Relaxed structures from a DFT study of F on Te's site at the coherent twin boundary on (111) in CdTe (F-43m)

They can include metastable forms and reference structures, such as a clean host or a free molecule. Learned potentials proposed many of the starting structures, and made any amorphous part.

A guest at one site (Cd120FTe119, charge +1), relaxed in r2SCAN:
240
Lattice="13.9106 -8.0313 0 0 16.0625 0 0 0 37.8799" pbc="T T T"
Te 11.594 -4.044 2.83
Te 4.637 -0.021 2.833
Te 9.276 -0.023 2.828
Te 2.319 3.993 2.837
Te 6.956 3.993 2.838
Te 11.592 3.987 2.83
Te 0.017 7.997 2.84
Te 4.637 8.008 2.838
Te 9.257 7.997 2.84
Te 13.909 8.008 2.828
Te 2.319 12.028 2.829
Te 6.956 12.028 2.829
Cd 6.958 -1.358 3.769
Cd 11.596 -1.363 3.754
Cd 0.001 2.65 3.773
Cd 4.637 2.655 3.768
Cd 9.274 2.65 3.773
Cd 2.335 6.661 3.8
Cd 6.94 6.661 3.8
Cd 11.589 6.668 3.754
Cd 0.003 10.679 3.757
Cd 4.637 10.688 3.763
Cd 9.272 10.679 3.757
Cd 2.317 14.704 3.769
Te 6.957 -1.365 6.618
Te 11.596 -1.369 6.602
Te 0.007 2.643 6.623
Te 4.638 2.638 6.622
Te 9.268 2.643 6.623
Te 11.59 6.663 6.602
Te 0.006 10.668 6.606
Te 4.637 10.679 6.61
Te 9.269 10.668 6.606
Te 2.317 14.697 6.618
Te 2.354 6.641 6.655
Te 6.921 6.641 6.655
Cd 9.279 -2.714 7.529
Cd 11.594 1.307 7.542
Cd 0.002 5.328 7.538
Cd 9.273 5.328 7.537
Cd 13.906 5.317 7.529
Cd 2.324 9.333 7.548
Cd 6.951 9.333 7.548
Cd 11.591 9.338 7.542
Cd 4.637 13.354 7.549
Cd 2.328 1.308 7.571
Cd 6.948 1.308 7.571
Cd 4.638 5.268 7.673
Te 9.295 -2.735 10.383
Te 13.902 -2.688 10.397
Te 2.304 1.293 10.434
Te 6.972 1.292 10.435
Te 11.594 1.304 10.4
Te 9.284 5.344 10.397
Te 13.891 5.296 10.383
Te 2.333 9.323 10.406
Te 6.942 9.323 10.406
Te 11.591 9.335 10.4
Te 4.637 13.363 10.403
Te 4.638 5.168 10.556
Cd 13.9 -5.359 11.296
Cd 6.991 -1.401 11.313
Cd 11.577 -1.365 11.35
Cd 9.286 2.672 11.296
Cd 2.334 6.638 11.302
Cd 6.941 6.638 11.302
Cd 11.609 6.667 11.35
Cd 0.008 10.658 11.336
Cd 4.637 10.69 11.337
Cd 9.267 10.658 11.336
Cd 2.283 14.662 11.314
Cd 4.638 2.45 11.519
F 4.637 1.934 13.67
Te 13.864 -5.393 14.161
Te 9.249 -5.321 14.18
Te 2.3 -1.308 14.153
Te 6.974 -1.308 14.152
Te 11.613 -1.331 14.193
Te 9.321 2.639 14.161
Te 11.572 6.7 14.193
Te 2.333 6.756 14.17
Te 6.941 6.755 14.17
Te 0.026 10.742 14.18
Te 4.637 10.726 14.184
Cd 4.637 0.095 14.892
Cd 6.934 -3.974 15.144
Cd 11.561 -4.008 15.143
Cd 13.903 0.057 15.148
Cd 11.625 4.024 15.143
Cd 9.281 8.088 15.149
Cd 2.341 12.089 15.144
Cd 9.288 -0.036 15.174
Cd 13.896 7.995 15.174
Cd 4.637 8.084 15.204
Cd 1.801 4.313 15.347
Cd 7.473 4.312 15.348
Te 4.637 0.106 17.777
Te 13.896 -8.012 17.993
Te 6.954 -3.961 17.973
Te 11.603 -3.992 17.979
Te 9.289 0.019 17.993
Te 2.331 4.037 18.044
Te 6.943 4.037 18.044
Te 11.581 4.039 17.979
Te 0.008 8.059 17.983
Te 4.637 8.106 18.013
Te 9.266 8.059 17.983
Te 2.319 12.102 17.973
Cd 4.637 -2.559 18.847
Cd 11.581 -6.663 18.949
Cd 9.285 -2.66 18.945
Cd 2.331 1.306 18.919
Cd 6.943 1.306 18.919
Cd 11.603 1.368 18.949
Cd 13.9 5.372 18.945
Cd 13.894 -2.636 18.978
Cd 9.291 5.395 18.978
Cd 4.637 5.454 18.956
Cd 2.299 9.436 18.953
Cd 6.975 9.436 18.953
Te 4.637 -2.618 21.695
Te 2.326 1.358 21.745
Te 6.948 1.358 21.745
Te 11.591 -6.67 21.775
Te 9.275 -2.655 21.773
Te 11.593 1.361 21.776
Te 0.001 5.382 21.794
Te 4.637 5.38 21.777
Te 9.273 5.382 21.794
Te 2.318 9.408 21.777
Te 6.956 9.408 21.777
Te -0.001 13.408 21.773
Cd 9.279 -5.327 22.739
Cd 2.325 -1.318 22.715
Cd 6.949 -1.318 22.715
Cd 11.585 -1.313 22.738
Cd 0.006 2.692 22.718
Cd 4.637 2.694 22.72
Cd 9.267 2.692 22.718
Cd 13.906 2.704 22.739
Cd 2.322 6.731 22.733
Cd 6.952 6.731 22.733
Cd 11.6 6.718 22.738
Cd 4.637 10.775 22.694
Te 2.321 -1.321 25.545
Te 6.953 -1.321 25.545
Te 0.006 2.691 25.55
Te 4.637 2.693 25.549
Te 9.268 2.691 25.55
Te 4.637 10.74 25.531
Te 9.275 -5.337 25.566
Te 11.591 -1.323 25.565
Te 13.909 2.695 25.566
Te 2.32 6.714 25.561
Te 6.953 6.714 25.561
Te 11.593 6.708 25.565
Cd 6.952 -3.997 26.512
Cd 11.599 -4.003 26.515
Cd 0.005 0.015 26.513
Cd 4.637 0.016 26.51
Cd 9.269 0.015 26.513
Cd 2.32 4.033 26.512
Cd 6.953 4.033 26.512
Cd 11.585 4.028 26.515
Cd -0.001 8.048 26.519
Cd 9.274 8.048 26.519
Cd 4.637 8.066 26.505
Cd 2.321 12.066 26.512
Te 4.637 0.007 29.348
Te 4.637 8.044 29.346
Te 6.955 -4.008 29.35
Te 11.595 -4.01 29.354
Te 0.002 0.007 29.352
Te 9.272 0.007 29.352
Te 2.319 4.023 29.351
Te 6.955 4.023 29.351
Te 11.59 4.021 29.354
Te 0 8.038 29.356
Te 9.274 8.038 29.356
Te 2.319 12.055 29.35
Cd 9.273 -5.347 30.301
Cd 2.32 -1.332 30.302
Cd 6.954 -1.332 30.302
Cd 11.591 -1.333 30.302
Cd 0.002 2.683 30.305
Cd 4.637 2.683 30.301
Cd 9.272 2.683 30.305
Cd 2.322 6.701 30.3
Cd 6.952 6.701 30.3
Cd 11.593 6.699 30.302
Cd 0 10.716 30.301
Cd 4.637 10.717 30.304
Te 6.956 -1.341 33.139
Te 11.593 -1.342 33.139
Te -0.001 2.672 33.141
Te 4.637 2.674 33.138
Te 9.275 2.672 33.141
Te 2.32 6.689 33.138
Te 6.954 6.689 33.138
Te 11.592 6.689 33.139
Te 0.001 10.705 33.139
Te 4.637 10.705 33.14
Te 9.273 10.705 33.139
Te 2.319 14.721 33.139
Cd 9.274 -2.681 34.084
Cd 2.319 1.335 34.085
Cd 6.955 1.335 34.085
Cd 11.595 1.334 34.086
Cd 4.637 5.35 34.086
Cd 0.001 5.35 34.083
Cd 9.273 5.35 34.083
Cd 2.319 9.365 34.085
Cd 6.955 9.365 34.085
Cd 11.59 9.365 34.086
Cd 0 13.382 34.084
Cd 4.637 13.383 34.083
Te 9.275 -2.691 36.925
Te 2.319 1.327 36.927
Te 6.955 1.327 36.927
Te 11.599 1.321 36.928
Te 0.001 5.339 36.925
Te 4.637 5.34 36.928
Te 9.273 5.339 36.925
Te 2.321 9.356 36.927
Te 6.954 9.357 36.927
Te 11.586 9.352 36.928
Te -0.001 13.372 36.925
Te 4.637 13.374 36.924
Cd 11.593 -4.033 37.865
Cd 4.637 -0.013 37.868
Cd 9.275 -0.013 37.862
Cd 2.319 4.003 37.87
Cd 6.956 4.003 37.871
Cd 11.592 3.999 37.864
Cd 0.008 8.013 37.873
Cd 4.637 8.016 37.871
Cd 9.267 8.013 37.873
Cd 2.319 12.035 37.864
Cd 6.955 12.035 37.864
Cd -0.001 16.05 37.862

A guest at one site (Cd120FTe119, charge +1), relaxed in r2SCAN:
240
Lattice="13.9106 -8.0313 0 0 16.0625 0 0 0 37.8799" pbc="T T T"
Te 11.586 -4.017 2.823
Te 4.633 0.001 2.833
Te 9.271 -0.005 2.821
Te 13.902 -0.002 2.825
Te 2.318 4.01 2.833
Te 6.948 4.011 2.834
Te 11.593 4.014 2.824
Te 4.632 8.03 2.822
Te 9.273 8.032 2.824
Te 2.315 12.041 2.823
Te 6.95 12.04 2.825
Te -0.001 16.061 2.82
Cd 6.953 -1.345 3.75
Cd 9.275 2.673 3.748
Cd 6.953 6.694 3.748
Cd 13.903 -5.356 3.753
Cd 11.586 -1.342 3.764
Cd 4.633 2.674 3.779
Cd 13.909 2.673 3.763
Cd 2.312 6.693 3.75
Cd 11.592 6.692 3.753
Cd 4.631 10.704 3.764
Cd 9.27 10.708 3.763
Cd 2.313 14.717 3.753
Te 13.892 -5.353 6.603
Te 9.268 -5.35 6.613
Te 6.948 -1.353 6.6
Te 11.579 -1.343 6.613
Te 4.629 2.672 6.646
Te 9.282 2.674 6.598
Te 2.303 6.693 6.6
Te 6.958 6.7 6.598
Te 11.598 6.695 6.601
Te 0.002 10.7 6.613
Te 4.628 10.698 6.613
Te 2.311 14.707 6.603
Cd 13.9 -2.678 7.542
Cd 2.28 1.316 7.525
Cd 6.979 1.319 7.52
Cd 4.632 5.383 7.52
Cd 9.277 5.355 7.513
Cd 4.631 13.376 7.542
Cd 9.263 -2.677 7.566
Cd 11.596 1.333 7.552
Cd 13.902 5.343 7.553
Cd 2.314 9.36 7.566
Cd 6.953 9.375 7.552
Cd 11.579 9.367 7.553
Te 9.248 -2.669 10.422
Te 13.889 -2.669 10.398
Te 2.243 1.294 10.4
Te 7.011 1.3 10.398
Te 11.593 1.333 10.407
Te 13.904 5.338 10.408
Te 4.632 5.42 10.398
Te 9.306 5.372 10.371
Te 2.313 9.342 10.422
Te 6.951 9.372 10.407
Te 11.576 9.371 10.408
Te 4.634 13.362 10.398
Cd 4.624 2.669 10.666
Cd 9.304 2.724 11.315
Cd 7.012 6.694 11.316
Cd 9.264 -5.349 11.365
Cd 13.862 -5.321 11.36
Cd 6.923 -1.379 11.405
Cd 11.569 -1.341 11.363
Cd 2.268 6.684 11.405
Cd 11.615 6.705 11.371
Cd 0.001 10.696 11.365
Cd 4.624 10.688 11.363
Cd 2.323 14.665 11.359
Te 13.905 -5.397 14.189
Te 9.244 -5.28 14.204
Te 11.59 -1.335 14.2
Te 6.814 -1.189 14.231
Te 9.319 2.631 14.166
Te 2.378 6.494 14.231
Te 11.54 6.662 14.205
Te 6.939 6.754 14.167
Te 0.051 10.644 14.204
Te 4.639 10.704 14.2
Te 2.279 14.74 14.188
F 3.966 2.289 14.73
Cd 6.908 -3.912 15.143
Cd 11.658 3.97 15.146
Cd 0.066 7.937 15.144
Cd 9.268 8.11 15.146
Cd 11.61 -4.01 15.154
Cd 9.244 -0.055 15.17
Cd 4.449 0.183 15.195
Cd 2.383 3.76 15.195
Cd 4.575 8.032 15.17
Cd 13.849 7.995 15.153
Cd 2.333 12.059 15.154
Cd 7.482 4.319 15.363
Te 6.958 -3.989 17.976
Te 11.604 -4.021 17.985
Te 0.004 0.002 17.987
Te 4.628 0.04 18.004
Te 9.298 -0.006 17.992
Te 2.349 3.987 18.003
Te 11.596 4.014 17.979
Te 0.024 8.02 17.976
Te 9.274 8.035 17.979
Te 4.645 8.055 17.992
Te 2.319 12.059 17.985
Te 6.949 4.012 18.051
Cd 11.598 -6.696 18.946
Cd 4.636 -2.659 18.928
Cd 9.288 -2.685 18.949
Cd 11.624 1.338 18.936
Cd 0.016 5.344 18.928
Cd 2.319 9.386 18.949
Cd 6.971 9.397 18.936
Cd 0 13.392 18.946
Cd 2.305 1.331 19.003
Cd 6.983 1.295 18.96
Cd 4.613 5.399 18.96
Cd 9.299 5.369 18.972
Te 11.593 -6.689 21.776
Te 4.642 -2.665 21.762
Te 9.281 -2.675 21.776
Te 2.313 1.335 21.817
Te 6.963 1.344 21.783
Te 11.603 1.336 21.766
Te 0.013 5.353 21.762
Te 4.645 5.358 21.782
Te 9.285 5.361 21.79
Te 2.324 9.374 21.776
Te 6.959 9.38 21.766
Te 0.004 13.384 21.776
Cd 9.276 -5.351 22.731
Cd 13.901 -5.345 22.741
Cd 6.961 -1.339 22.729
Cd 11.605 -1.341 22.721
Cd 4.64 2.679 22.734
Cd 9.29 2.676 22.728
Cd 2.321 6.697 22.729
Cd 6.962 6.707 22.728
Cd 11.608 6.701 22.738
Cd 0.004 10.709 22.731
Cd 4.641 10.721 22.721
Cd 2.322 14.711 22.741
Te 9.276 -5.352 25.562
Te 2.322 -1.341 25.57
Te 6.959 -1.337 25.56
Te 11.597 -1.338 25.554
Te 0 2.681 25.57
Te 4.642 2.68 25.564
Te 9.28 2.679 25.559
Te 2.322 6.695 25.56
Te 6.959 6.697 25.559
Te 11.597 6.695 25.567
Te 0.003 10.709 25.561
Te 4.64 10.712 25.553
Cd 6.956 -4.014 26.514
Cd 11.591 -4.011 26.519
Cd 0.004 0.002 26.519
Cd 4.641 0.002 26.515
Cd 9.279 0 26.511
Cd 2.322 4.019 26.515
Cd 6.962 4.019 26.513
Cd 11.597 4.017 26.516
Cd 0.002 8.031 26.514
Cd 4.64 8.036 26.511
Cd 9.277 8.035 26.516
Cd 2.322 12.044 26.519
Te 6.956 -4.014 29.354
Te 11.592 -4.014 29.357
Te 0.002 0.001 29.359
Te 4.639 0.001 29.355
Te 9.276 0.001 29.352
Te 2.32 4.017 29.355
Te 6.958 4.017 29.352
Te 11.594 4.016 29.355
Te 0.001 8.031 29.354
Te 4.639 8.033 29.352
Te 9.275 8.032 29.355
Te 2.32 12.046 29.357
Cd 9.274 -5.353 30.3
Cd 2.321 -1.338 30.301
Cd 6.958 -1.337 30.3
Cd 11.593 -1.337 30.302
Cd 0.002 2.679 30.301
Cd 4.64 2.679 30.299
Cd 9.275 2.677 30.3
Cd 2.321 6.694 30.299
Cd 6.956 6.694 30.3
Cd 11.593 6.693 30.302
Cd 0.001 10.708 30.3
Cd 4.639 10.708 30.302
Te 9.273 -5.355 33.138
Te 2.319 -1.339 33.139
Te 6.955 -1.338 33.138
Te 11.593 -1.339 33.14
Te 0 2.677 33.139
Te 4.637 2.677 33.137
Te 9.273 2.676 33.138
Te 2.319 6.692 33.138
Te 6.955 6.692 33.138
Te 11.59 6.691 33.14
Te 0 10.708 33.137
Te 4.637 10.709 33.14
Cd 11.592 -6.693 34.077
Cd 4.637 -2.676 34.081
Cd 9.273 -2.678 34.078
Cd 2.319 1.339 34.078
Cd 6.955 1.338 34.08
Cd 11.592 1.338 34.078
Cd 0.001 5.354 34.082
Cd 4.636 5.353 34.08
Cd 9.272 5.353 34.082
Cd 2.318 9.369 34.078
Cd 6.955 9.369 34.078
Cd 0 13.385 34.077
Te 4.635 -2.676 36.925
Te 9.271 -2.68 36.92
Te 2.318 1.338 36.921
Te 6.953 1.337 36.923
Te 11.59 1.337 36.92
Te 0.001 5.351 36.925
Te 4.635 5.352 36.923
Te 9.27 5.351 36.926
Te 2.315 9.368 36.92
Te 6.954 9.368 36.92
Te 11.59 9.369 36.92
Te -0.001 13.384 36.92
Cd 11.59 -4.017 37.856
Cd 4.635 0.002 37.864
Cd 9.273 -0.003 37.855
Cd 13.907 -0.002 37.858
Cd 2.319 4.012 37.864
Cd 6.951 4.013 37.864
Cd 11.591 4.014 37.857
Cd 4.634 8.031 37.855
Cd 9.273 8.03 37.857
Cd 2.317 12.045 37.856
Cd 6.953 12.044 37.858
Cd -0.001 16.061 37.854

A guest at one site (Cd120FTe119, charge +1), relaxed in r2SCAN:
240
Lattice="13.9106 -8.0313 0 0 16.0625 0 0 0 37.8799" pbc="T T T"
Cd 11.62 -3.98 0.003
Cd 4.654 -0.041 0.004
Cd 9.274 0 0.011
Cd 11.548 4.022 0.004
Cd 2.29 4.051 0.003
Cd 4.637 8.032 0.011
Cd 9.257 7.99 0.004
Cd 2.363 12.054 0.004
Te 11.667 -4.15 2.838
Te 6.931 -4.001 2.829
Te 4.484 0.003 2.838
Te 2.244 3.882 2.838
Te 6.981 4.031 2.829
Te 11.671 4.148 2.838
Te 0 8.003 2.83
Te 9.428 8.034 2.839
Te 2.24 12.179 2.839
Te 9.274 0 2.85
Te 4.637 8.032 2.851
F 0.001 0.001 3.54
Cd 9.252 -5.341 3.769
Cd 11.599 -1.418 3.763
Cd 6.883 -1.305 3.763
Cd 4.659 2.69 3.768
Cd 9.339 2.723 3.763
Cd 2.311 6.614 3.763
Cd 7.028 6.726 3.763
Cd 0 10.683 3.768
Cd 4.572 10.754 3.763
Cd 2.08 -1.201 3.851
Cd 0 2.402 3.851
Cd 11.831 6.831 3.851
Te 9.268 -5.35 6.604
Te 11.586 -1.359 6.596
Te 2.267 -1.308 6.646
Te 6.941 -1.322 6.595
Te 0.001 2.617 6.646
Te 4.643 2.681 6.604
Te 9.296 2.682 6.595
Te 2.325 6.672 6.595
Te 6.971 6.709 6.596
Te 11.644 6.723 6.646
Te 0.001 10.702 6.604
Te 4.616 10.713 6.596
Cd 4.626 -2.67 7.536
Cd 0 5.341 7.535
Cd 9.285 5.361 7.536
Cd 11.561 -6.674 7.634
Cd 9.255 -2.675 7.562
Cd 11.601 1.321 7.562
Cd 2.351 1.357 7.634
Cd 6.967 1.355 7.562
Cd 4.657 5.357 7.562
Cd 2.311 9.353 7.562
Cd 6.945 9.386 7.562
Cd 0.001 13.349 7.634
Te 4.628 -2.672 10.378
Te 9.265 -2.673 10.397
Te 6.963 1.345 10.397
Te 11.594 1.329 10.397
Te 0 5.344 10.378
Te 4.646 5.358 10.397
Te 9.283 5.36 10.378
Te 2.318 9.361 10.397
Te 6.948 9.376 10.397
Te 11.584 -6.687 10.451
Te 2.328 1.344 10.451
Te 0.001 13.375 10.451
Cd 6.945 -1.334 11.348
Cd 11.594 -1.349 11.348
Cd 9.283 2.684 11.348
Cd 2.317 6.682 11.348
Cd 6.966 6.697 11.348
Cd 4.629 10.715 11.349
Cd 9.253 -5.342 11.371
Cd 2.327 -1.343 11.379
Cd 0 2.687 11.379
Cd 4.659 2.69 11.371
Cd 11.584 6.688 11.379
Cd 0 10.684 11.371
Te 9.267 -5.35 14.2
Te 2.322 -1.34 14.206
Te 6.952 -1.337 14.181
Te 11.593 -1.342 14.181
Te 0 2.68 14.207
Te 4.644 2.681 14.2
Te 9.277 2.68 14.181
Te 2.318 6.689 14.181
Te 6.959 6.694 14.181
Te 11.59 6.691 14.206
Te 0.001 10.7 14.2
Te 4.634 10.711 14.182
Cd 6.947 -4.011 15.143
Cd 11.588 -4.013 15.147
Cd 0 0 15.148
Cd 4.642 0.003 15.147
Cd 9.274 0 15.129
Cd 2.324 4.018 15.147
Cd 6.964 4.021 15.143
Cd 11.593 4.01 15.147
Cd 0 8.021 15.143
Cd 4.637 8.031 15.129
Cd 9.27 8.034 15.147
Cd 2.319 12.041 15.147
Te 6.952 -4.014 17.978
Te 11.591 -4.015 17.982
Te 0.001 0 17.983
Te 4.639 0.001 17.981
Te 9.274 0 17.967
Te 2.321 4.016 17.982
Te 6.96 4.018 17.978
Te 11.593 4.013 17.982
Te 0.001 8.027 17.978
Te 4.637 8.031 17.967
Te 9.273 8.033 17.982
Te 2.319 12.045 17.981
Cd 11.592 -6.692 18.927
Cd 4.635 -2.676 18.927
Cd 9.271 -2.675 18.922
Cd 2.32 1.339 18.928
Cd 6.96 1.34 18.922
Cd 11.592 1.334 18.922
Cd 0.001 5.351 18.927
Cd 4.64 5.357 18.923
Cd 9.276 5.355 18.927
Cd 2.32 9.366 18.922
Cd 6.952 9.371 18.922
Cd 0.001 13.384 18.927
Te 11.592 -6.693 21.767
Te 4.636 -2.677 21.766
Te 9.273 -2.677 21.762
Te 2.319 1.339 21.767
Te 6.957 1.339 21.762
Te 11.593 1.337 21.762
Te 0 5.353 21.766
Te 4.639 5.355 21.762
Te 9.275 5.354 21.766
Te 2.319 9.368 21.762
Te 6.954 9.371 21.762
Te 0 13.385 21.767
Cd 9.273 -5.354 22.706
Cd 2.318 -1.339 22.709
Cd 6.955 -1.337 22.705
Cd 11.591 -1.34 22.705
Cd 0 2.677 22.709
Cd 4.639 2.678 22.706
Cd 9.276 2.676 22.705
Cd 2.32 6.692 22.705
Cd 6.956 6.694 22.705
Cd 11.593 6.693 22.709
Cd 0 10.706 22.706
Cd 4.636 10.708 22.705
Te 9.273 -5.354 25.549
Te 6.955 -1.338 25.547
Te 11.591 -1.339 25.548
Te 4.638 2.677 25.55
Te 9.275 2.676 25.547
Te 2.32 6.692 25.548
Te 6.956 6.694 25.548
Te 0 10.707 25.55
Te 4.636 10.708 25.548
Te 2.319 -1.339 25.552
Te 0 2.678 25.552
Te 11.592 6.692 25.552
Cd 6.953 -4.015 26.489
Cd 11.591 -4.015 26.493
Cd 0 0 26.49
Cd 4.638 0 26.493
Cd 9.274 0 26.49
Cd 2.32 4.016 26.493
Cd 6.958 4.017 26.489
Cd 11.592 4.014 26.493
Cd 0 8.028 26.489
Cd 4.637 8.031 26.491
Cd 9.273 8.032 26.493
Cd 2.318 12.045 26.493
Te 6.949 -4.012 29.341
Te 11.591 -4.013 29.346
Te 0 0 29.343
Te 4.64 0 29.346
Te 9.274 0 29.343
Te 2.32 4.018 29.346
Te 6.963 4.02 29.341
Te 11.591 4.013 29.346
Te 0 8.023 29.341
Te 4.637 8.031 29.343
Te 9.272 8.032 29.346
Te 2.32 12.045 29.346
Cd 9.267 -5.35 30.267
Cd 2.32 -1.339 30.273
Cd 6.959 -1.337 30.285
Cd 11.59 -1.336 30.285
Cd 0 2.678 30.273
Cd 4.644 2.681 30.267
Cd 9.274 2.674 30.284
Cd 2.322 6.695 30.285
Cd 6.953 6.694 30.285
Cd 11.592 6.692 30.273
Cd 0 10.7 30.268
Cd 4.638 10.705 30.285
Te 9.25 -5.34 33.119
Te 2.319 -1.338 33.126
Te 6.962 -1.339 33.135
Te 11.589 -1.332 33.135
Te 0 2.678 33.126
Te 4.66 2.691 33.119
Te 9.27 2.672 33.135
Te 2.321 6.699 33.135
Te 6.948 6.693 33.135
Te 11.592 6.693 33.126
Te 0 10.682 33.119
Te 4.64 10.703 33.135
Cd 11.565 -6.677 34.014
Cd 2.346 1.355 34.014
Cd 0 13.354 34.015
Cd 4.642 -2.68 34.051
Cd 9.28 -2.672 34.086
Cd 6.956 1.331 34.085
Cd 11.585 1.342 34.085
Cd 0 5.36 34.051
Cd 4.631 5.359 34.086
Cd 9.269 5.352 34.051
Cd 2.325 9.373 34.086
Cd 6.954 9.363 34.085
Te 11.535 -6.659 36.887
Te 4.658 -2.689 36.903
Te 9.288 -2.678 36.937
Te 6.948 1.327 36.937
Te 2.376 1.372 36.886
Te 11.585 1.351 36.937
Te 9.253 5.343 36.903
Te 0 5.379 36.904
Te 4.623 5.354 36.937
Te 2.325 9.383 36.937
Te 6.963 9.358 36.937
Te 0 13.319 36.887
Cd 0 0 37.171
Cd 6.973 -4.025 37.872
Cd 6.938 4.006 37.871
Cd 0 8.052 37.872
